Relaxed structures from a DFT study of the reaction Si-H* + ZrCl4 → Si-ZrCl3* + HCl (ligand exchange on a hydrogen-ended surface) on Si(100)-(2×1), with one H on each dimer atom

They can include metastable forms and reference structures, such as a clean host or a free molecule. Learned potentials proposed many of the starting structures, and made any amorphous part.

A slab (Cl4H24Si56Zr), relaxed in r2SCAN+rVV10 with the first 32 atoms held:
85
Lattice="10.8715 0 0 0 10.8715 0 0 0 27.5" pbc="T T F"
H 0.806 0.806 6.005
H 6.239 0.804 6
H 1.912 1.912 6.005
H 7.35 1.914 6
H 3.524 3.524 6.005
H 8.957 3.522 6
H 4.63 4.63 6.005
H 10.068 4.632 6
H 0.804 6.239 6
H 6.242 6.242 6.005
H 7.348 7.348 6.005
H 1.914 7.35 6
H 3.522 8.957 6
H 8.959 8.959 6.005
H 4.632 10.068 6
H 10.066 10.066 6.005
Si 0 0 6.928
Si 5.436 0 6.928
Si 2.718 2.718 6.928
Si 8.154 2.718 6.928
Si 0 5.436 6.928
Si 5.436 5.436 6.928
Si 2.718 8.154 6.928
Si 8.154 8.154 6.928
Si 4.077 1.359 8.287
Si 9.513 1.359 8.287
Si 1.359 4.077 8.287
Si 6.795 4.077 8.287
Si 4.077 6.795 8.287
Si 9.513 6.795 8.287
Si 1.359 9.513 8.287
Si 6.795 9.513 8.287
Si 8.13 0.024 9.643
Si 5.461 2.692 9.643
Si 10.847 2.741 9.644
Si 8.176 5.413 9.642
Si 2.697 5.457 9.643
Si 0.022 8.132 9.644
Si 5.412 8.178 9.644
Si 2.74 10.849 9.642
Si 1.36 1.36 10.918
Si 4.08 4.073 10.915
Si 6.794 6.794 10.918
Si 9.51 9.515 10.919
Si 6.796 1.357 11.087
Si 9.508 4.076 11.083
Si 1.359 6.794 11.08
Si 4.078 9.517 11.083
Si 10.87 0.002 12.234
Si 2.724 2.713 12.232
Si 5.44 5.429 12.232
Si 8.151 8.155 12.234
Si 5.433 0.005 12.491
Si 8.148 2.72 12.491
Si 10.87 5.434 12.477
Si 2.72 8.155 12.477
Si 9.598 1.301 13.731
Si 4.002 1.438 13.739
Si 1.436 4.001 13.71
Si 6.715 4.151 13.739
Si 4.153 6.718 13.71
Si 9.436 6.866 13.718
Si 6.852 9.426 13.73
Si 1.287 9.589 13.718
Si 2.211 0.501 14.943
Si 0.529 2.213 14.944
Si 3.21 4.943 14.931
Si 7.651 5.942 14.944
Si 5.94 7.625 14.944
Si 10.38 8.644 14.94
Si 8.681 10.343 14.883
Si 4.909 3.244 14.95
H 2.553 0.12 16.342
H 0.199 2.598 16.344
H 2.829 5.324 16.322
H 8.032 5.599 16.343
H 5.556 7.956 16.344
H 10.734 8.291 16.345
H 8.32 10.704 16.305
H 5.248 2.904 16.36
Cl 8.259 2.673 17.109
Cl 5.479 10.77 17.121
Zr 7.354 0.805 18.194
Cl 8.903 10.124 19.002
Cl 6.444 1.727 20.124

A slab (Cl4H24Si56Zr), relaxed in r2SCAN+rVV10 with the first 32 atoms held:
85
Lattice="10.8715 0 0 0 10.8715 0 0 0 27.5" pbc="T T F"
H 0.806 0.806 6.006
H 6.239 0.804 6
H 1.912 1.912 6.006
H 7.35 1.914 6
H 3.524 3.524 6.006
H 8.957 3.522 6
H 4.63 4.63 6.006
H 10.068 4.632 6
H 0.804 6.239 6
H 6.242 6.242 6.006
H 7.348 7.348 6.006
H 1.914 7.35 6
H 3.522 8.957 6
H 8.959 8.959 6.006
H 4.632 10.068 6
H 10.066 10.066 6.006
Si 0 0 6.928
Si 5.436 0 6.928
Si 2.718 2.718 6.928
Si 8.154 2.718 6.928
Si 0 5.436 6.928
Si 5.436 5.436 6.928
Si 2.718 8.154 6.928
Si 8.154 8.154 6.928
Si 4.077 1.359 8.287
Si 9.513 1.359 8.287
Si 1.359 4.077 8.287
Si 6.795 4.077 8.287
Si 4.077 6.795 8.287
Si 9.513 6.795 8.287
Si 1.359 9.513 8.287
Si 6.795 9.513 8.287
Si 8.129 0.022 9.645
Si 5.459 2.692 9.644
Si 10.849 2.742 9.643
Si 8.177 5.414 9.642
Si 2.695 5.458 9.643
Si 0.022 8.131 9.644
Si 5.414 8.18 9.643
Si 2.742 10.849 9.643
Si 1.363 1.363 10.916
Si 4.076 4.072 10.916
Si 6.796 6.797 10.916
Si 9.509 9.512 10.92
Si 6.791 1.354 11.087
Si 9.511 4.076 11.081
Si 1.359 6.795 11.082
Si 4.082 9.519 11.084
Si 0.001 0.003 12.226
Si 2.724 2.713 12.24
Si 5.436 5.435 12.222
Si 8.153 8.151 12.242
Si 5.433 0.004 12.502
Si 8.147 2.719 12.48
Si -0.001 5.433 12.48
Si 2.723 8.158 12.474
Si 9.594 1.296 13.718
Si 1.433 4 13.719
Si 6.715 4.157 13.716
Si 4.154 6.719 13.709
Si 9.438 6.861 13.729
Si 6.855 9.421 13.743
Si 1.293 9.596 13.71
Si 4.001 1.441 13.752
Si 0.506 2.217 14.948
Si 4.924 3.252 14.948
Si 3.216 4.943 14.932
Si 7.651 5.928 14.948
Si 10.399 8.642 14.934
Si 8.694 10.334 14.888
Si 2.2 0.508 14.953
Si 5.939 7.618 14.954
H 2.543 0.117 16.35
H 0.124 2.603 16.337
H 2.839 5.33 16.324
H 8.023 5.53 16.337
H 5.53 7.962 16.343
H 10.79 8.294 16.329
H 8.35 10.745 16.3
H 5.306 2.933 16.351
Cl 5.523 0.092 17.068
Cl 8.257 8.357 18.113
Zr 7.391 10.513 18.41
Cl 8.95 1.376 18.584
Cl 6.467 10.415 20.54

A slab (Cl3H23Si56Zr), relaxed in r2SCAN+rVV10 with the first 32 atoms held:
83
Lattice="10.8715 0 0 0 10.8715 0 0 0 27.5" pbc="T T F"
H 0.806 0.806 6.005
H 6.239 0.804 6
H 1.912 1.912 6.005
H 7.35 1.914 6
H 3.524 3.524 6.005
H 8.957 3.522 6
H 4.63 4.63 6.005
H 10.068 4.632 6
H 0.804 6.239 6
H 6.242 6.242 6.005
H 7.348 7.348 6.005
H 1.914 7.35 6
H 3.522 8.957 6
H 8.959 8.959 6.005
H 4.632 10.068 6
H 10.066 10.066 6.005
Si 0 0 6.928
Si 5.436 0 6.928
Si 2.718 2.718 6.928
Si 8.154 2.718 6.928
Si 0 5.436 6.928
Si 5.436 5.436 6.928
Si 2.718 8.154 6.928
Si 8.154 8.154 6.928
Si 4.077 1.359 8.287
Si 9.513 1.359 8.287
Si 1.359 4.077 8.287
Si 6.795 4.077 8.287
Si 4.077 6.795 8.287
Si 9.513 6.795 8.287
Si 1.359 9.513 8.287
Si 6.795 9.513 8.287
Si 8.131 0.023 9.646
Si 5.46 2.694 9.643
Si 10.848 2.741 9.642
Si 8.178 5.41 9.642
Si 2.693 5.461 9.644
Si 0.02 8.133 9.644
Si 5.413 8.177 9.642
Si 2.744 10.847 9.642
Si 1.363 1.361 10.912
Si 4.077 4.076 10.913
Si 6.793 6.791 10.912
Si 9.511 9.514 10.924
Si 6.795 1.359 11.087
Si 9.512 4.074 11.085
Si 1.355 6.799 11.084
Si 4.079 9.513 11.085
Si 0.006 0.005 12.231
Si 2.72 2.719 12.228
Si 5.435 5.433 12.228
Si 8.149 8.148 12.232
Si 5.435 0.004 12.491
Si 8.15 2.719 12.491
Si 10.868 5.437 12.484
Si 2.716 8.157 12.484
Si 9.601 1.289 13.723
Si 3.997 1.441 13.728
Si 1.438 4.004 13.715
Si 6.713 4.156 13.728
Si 4.15 6.716 13.715
Si 9.421 6.863 13.728
Si 6.865 9.424 13.724
Si 1.291 9.604 13.728
Si 0.511 2.226 14.947
Si 4.923 3.231 14.947
Si 3.221 4.933 14.939
Si 5.927 7.642 14.947
Si 10.357 8.669 14.914
Si 2.213 0.52 14.957
Si 7.634 5.941 14.958
Si 8.64 10.385 14.951
H 2.604 0.138 16.345
H 0.124 2.632 16.329
H 5.295 2.859 16.342
H 2.838 5.316 16.33
H 8.015 5.549 16.345
H 5.521 8.029 16.329
H 10.728 8.297 16.318
Zr 8.648 10.385 17.62
Cl 7.07 1.099 18.246
Cl 10.797 0.142 18.275
Cl 8.005 8.238 18.267

A slab (Cl3H23Si56Zr), relaxed in r2SCAN+rVV10 with the first 32 atoms held:
83
Lattice="10.8715 0 0 0 10.8715 0 0 0 27.5" pbc="T T F"
H 0.806 0.806 6.005
H 6.239 0.804 6
H 1.912 1.912 6.005
H 7.35 1.914 6
H 3.524 3.524 6.005
H 8.957 3.522 6
H 4.63 4.63 6.005
H 10.068 4.632 6
H 0.804 6.239 6
H 6.242 6.242 6.005
H 7.348 7.348 6.005
H 1.914 7.35 6
H 3.522 8.957 6
H 8.959 8.959 6.005
H 4.632 10.068 6
H 10.066 10.066 6.005
Si 0 0 6.928
Si 5.436 0 6.928
Si 2.718 2.718 6.928
Si 8.154 2.718 6.928
Si 0 5.436 6.928
Si 5.436 5.436 6.928
Si 2.718 8.154 6.928
Si 8.154 8.154 6.928
Si 4.077 1.359 8.287
Si 9.513 1.359 8.287
Si 1.359 4.077 8.287
Si 6.795 4.077 8.287
Si 4.077 6.795 8.287
Si 9.513 6.795 8.287
Si 1.359 9.513 8.287
Si 6.795 9.513 8.287
Si 8.131 0.023 9.646
Si 5.46 2.693 9.643
Si 10.848 2.741 9.642
Si 8.178 5.41 9.642
Si 2.693 5.461 9.644
Si 0.02 8.134 9.644
Si 5.412 8.177 9.642
Si 2.744 10.848 9.642
Si 1.363 1.361 10.913
Si 4.077 4.076 10.912
Si 6.793 6.792 10.913
Si 9.511 9.514 10.924
Si 6.795 1.358 11.087
Si 9.512 4.074 11.085
Si 1.355 6.799 11.084
Si 4.079 9.513 11.085
Si 0.005 0.005 12.232
Si 2.72 2.719 12.228
Si 5.434 5.434 12.227
Si 8.149 8.149 12.233
Si 5.435 0.003 12.491
Si 8.15 2.718 12.491
Si 10.868 5.437 12.484
Si 2.716 8.158 12.484
Si 9.601 1.289 13.726
Si 3.998 1.441 13.728
Si 1.438 4.004 13.715
Si 6.712 4.156 13.726
Si 4.15 6.716 13.715
Si 9.421 6.863 13.727
Si 6.865 9.425 13.726
Si 1.291 9.605 13.727
Si 0.513 2.226 14.947
Si 4.923 3.23 14.946
Si 3.221 4.933 14.939
Si 5.928 7.641 14.947
Si 10.358 8.668 14.914
Si 2.213 0.519 14.958
Si 7.634 5.939 14.956
Si 8.641 10.385 14.954
H 2.605 0.138 16.345
H 0.13 2.634 16.33
H 5.297 2.856 16.341
H 2.839 5.317 16.33
H 8.016 5.546 16.343
H 5.52 8.027 16.329
H 10.734 8.291 16.315
Zr 8.61 10.357 17.624
Cl 8.023 8.187 18.244
Cl 10.743 0.161 18.282
Cl 6.98 1.01 18.274

A slab (Cl3H23Si56Zr), relaxed in r2SCAN+rVV10 with the first 32 atoms held:
83
Lattice="10.8715 0 0 0 10.8715 0 0 0 27.5" pbc="T T F"
H 0.806 0.806 6.005
H 6.239 0.804 6
H 1.912 1.912 6.005
H 7.35 1.914 6
H 3.524 3.524 6.005
H 8.957 3.522 6
H 4.63 4.63 6.005
H 10.068 4.632 6
H 0.804 6.239 6
H 6.242 6.242 6.005
H 7.348 7.348 6.005
H 1.914 7.35 6
H 3.522 8.957 6
H 8.959 8.959 6.005
H 4.632 10.068 6
H 10.066 10.066 6.005
Si 0 0 6.928
Si 5.436 0 6.928
Si 2.718 2.718 6.928
Si 8.154 2.718 6.928
Si 0 5.436 6.928
Si 5.436 5.436 6.928
Si 2.718 8.154 6.928
Si 8.154 8.154 6.928
Si 4.077 1.359 8.287
Si 9.513 1.359 8.287
Si 1.359 4.077 8.287
Si 6.795 4.077 8.287
Si 4.077 6.795 8.287
Si 9.513 6.795 8.287
Si 1.359 9.513 8.287
Si 6.795 9.513 8.287
Si 8.129 0.025 9.643
Si 5.46 2.694 9.643
Si 10.848 2.741 9.644
Si 8.177 5.411 9.643
Si 2.695 5.458 9.644
Si 0.022 8.132 9.642
Si 5.412 8.177 9.645
Si 2.743 10.848 9.643
Si 1.362 1.36 10.915
Si 4.079 4.075 10.916
Si 6.793 6.791 10.917
Si 9.512 9.515 10.916
Si 6.795 1.361 11.086
Si 9.51 4.076 11.087
Si 1.357 6.796 11.081
Si 4.077 9.515 11.086
Si 0.001 0.001 12.228
Si 2.721 2.717 12.232
Si 5.438 5.431 12.234
Si 8.152 8.155 12.228
Si 5.436 0.005 12.49
Si 8.15 2.718 12.493
Si 10.868 5.44 12.482
Si 2.713 8.156 12.482
Si 9.592 1.279 13.721
Si 4 1.438 13.733
Si 1.434 4.002 13.715
Si 6.716 4.153 13.739
Si 4.15 6.719 13.715
Si 9.43 6.877 13.723
Si 6.873 9.436 13.721
Si 1.279 9.594 13.724
Si 2.21 0.507 14.944
Si 0.514 2.211 14.935
Si 4.913 3.238 14.948
Si 3.214 4.939 14.937
Si 7.644 5.95 14.945
Si 5.938 7.644 14.934
Si 10.361 8.665 14.946
Si 8.649 10.376 14.979
H 2.57 0.128 16.342
H 0.16 2.591 16.333
H 2.834 5.319 16.33
H 8.024 5.6 16.344
H 5.555 8 16.331
H 10.746 8.278 16.334
H 5.263 2.876 16.351
Zr 7.828 0.384 17.388
Cl 8.213 2.681 17.406
Cl 5.554 10.772 17.524
Cl 9.119 10.106 18.941

A slab (Cl3H23Si56Zr), relaxed in r2SCAN+rVV10 with the first 32 atoms held:
83
Lattice="10.8715 0 0 0 10.8715 0 0 0 27.5" pbc="T T F"
H 0.806 0.806 6.006
H 6.239 0.804 6
H 1.912 1.912 6.006
H 7.35 1.914 6
H 3.524 3.524 6.006
H 8.957 3.522 6
H 4.63 4.63 6.006
H 10.068 4.632 6
H 0.804 6.239 6
H 6.242 6.242 6.006
H 7.348 7.348 6.006
H 1.914 7.35 6
H 3.522 8.957 6
H 8.959 8.959 6.006
H 4.632 10.068 6
H 10.066 10.066 6.006
Si 0 0 6.928
Si 5.436 0 6.928
Si 2.718 2.718 6.928
Si 8.154 2.718 6.928
Si 0 5.436 6.928
Si 5.436 5.436 6.928
Si 2.718 8.154 6.928
Si 8.154 8.154 6.928
Si 4.077 1.359 8.287
Si 9.513 1.359 8.287
Si 1.359 4.077 8.287
Si 6.795 4.077 8.287
Si 4.077 6.795 8.287
Si 9.513 6.795 8.287
Si 1.359 9.513 8.287
Si 6.795 9.513 8.287
Si 8.131 0.023 9.646
Si 5.46 2.694 9.643
Si 10.848 2.741 9.643
Si 8.178 5.41 9.643
Si 2.693 5.461 9.644
Si 0.021 8.134 9.645
Si 5.413 8.177 9.643
Si 2.744 10.848 9.643
Si 1.363 1.361 10.913
Si 4.078 4.077 10.913
Si 6.793 6.791 10.913
Si 9.512 9.514 10.925
Si 6.795 1.359 11.088
Si 9.512 4.075 11.086
Si 1.355 6.799 11.085
Si 4.08 9.514 11.086
Si 0.006 0.005 12.232
Si 2.72 2.719 12.229
Si 5.435 5.434 12.228
Si 8.149 8.149 12.233
Si 5.435 0.004 12.492
Si 8.15 2.719 12.492
Si 10.868 5.438 12.484
Si 2.717 8.158 12.484
Si 9.601 1.289 13.725
Si 3.998 1.442 13.729
Si 1.438 4.005 13.716
Si 6.713 4.157 13.729
Si 4.151 6.717 13.716
Si 9.421 6.863 13.728
Si 6.865 9.425 13.726
Si 1.291 9.605 13.729
Si 0.512 2.227 14.948
Si 4.923 3.232 14.947
Si 3.221 4.934 14.94
Si 5.927 7.643 14.949
Si 10.359 8.668 14.915
Si 2.214 0.52 14.959
Si 7.635 5.941 14.959
Si 8.643 10.384 14.951
H 2.605 0.139 16.346
H 0.126 2.634 16.33
H 5.295 2.861 16.343
H 2.839 5.318 16.331
H 8.016 5.551 16.347
H 5.521 8.028 16.331
H 10.733 8.293 16.317
Zr 8.637 10.4 17.62
Cl 7.063 1.126 18.232
Cl 10.791 0.149 18.266
Cl 7.989 8.257 18.271

A slab (Cl3H23Si56Zr), relaxed in r2SCAN+rVV10 with the first 32 atoms held:
83
Lattice="10.8715 0 0 0 10.8715 0 0 0 27.5" pbc="T T F"
H 0.806 0.806 6.005
H 6.239 0.804 6
H 1.912 1.912 6.005
H 7.35 1.914 6
H 3.524 3.524 6.005
H 8.957 3.522 6
H 4.63 4.63 6.005
H 10.068 4.632 6
H 0.804 6.239 6
H 6.242 6.242 6.005
H 7.348 7.348 6.005
H 1.914 7.35 6
H 3.522 8.957 6
H 8.959 8.959 6.005
H 4.632 10.068 6
H 10.066 10.066 6.005
Si 0 0 6.928
Si 5.436 0 6.928
Si 2.718 2.718 6.928
Si 8.154 2.718 6.928
Si 0 5.436 6.928
Si 5.436 5.436 6.928
Si 2.718 8.154 6.928
Si 8.154 8.154 6.928
Si 4.077 1.359 8.287
Si 9.513 1.359 8.287
Si 1.359 4.077 8.287
Si 6.795 4.077 8.287
Si 4.077 6.795 8.287
Si 9.513 6.795 8.287
Si 1.359 9.513 8.287
Si 6.795 9.513 8.287
Si 8.131 0.024 9.645
Si 5.46 2.694 9.643
Si 10.848 2.74 9.642
Si 8.177 5.411 9.643
Si 2.694 5.461 9.644
Si 0.02 8.133 9.644
Si 5.412 8.177 9.643
Si 2.745 10.847 9.642
Si 1.363 1.359 10.911
Si 4.078 4.077 10.914
Si 6.792 6.793 10.916
Si 9.511 9.514 10.923
Si 6.795 1.36 11.087
Si 9.509 4.073 11.085
Si 1.355 6.798 11.083
Si 4.08 9.513 11.086
Si 0.009 0 12.23
Si 2.716 2.721 12.225
Si 5.438 5.431 12.232
Si 8.146 8.154 12.234
Si 5.436 0.005 12.491
Si 8.15 2.717 12.494
Si 10.865 5.436 12.48
Si 2.717 8.157 12.483
Si 9.601 1.28 13.719
Si 3.994 1.442 13.721
Si 1.433 4.005 13.714
Si 6.713 4.153 13.738
Si 4.151 6.717 13.714
Si 9.419 6.864 13.719
Si 6.864 9.43 13.734
Si 1.29 9.598 13.73
Si 0.51 2.222 14.942
Si 4.912 3.233 14.945
Si 3.215 4.937 14.936
Si 5.928 7.643 14.949
Si 10.361 8.654 14.921
Si 2.215 0.517 14.953
Si 7.637 5.945 14.958
Si 8.653 10.375 14.959
H 2.615 0.141 16.339
H 0.119 2.62 16.327
H 5.263 2.858 16.344
H 2.833 5.319 16.328
H 5.521 8.017 16.334
H 10.733 8.252 16.312
H 8.024 5.572 16.35
Zr 8.665 10.775 17.604
Cl 7.566 1.924 17.953
Cl 0.038 0.018 18.229
Cl 7.541 8.939 18.483
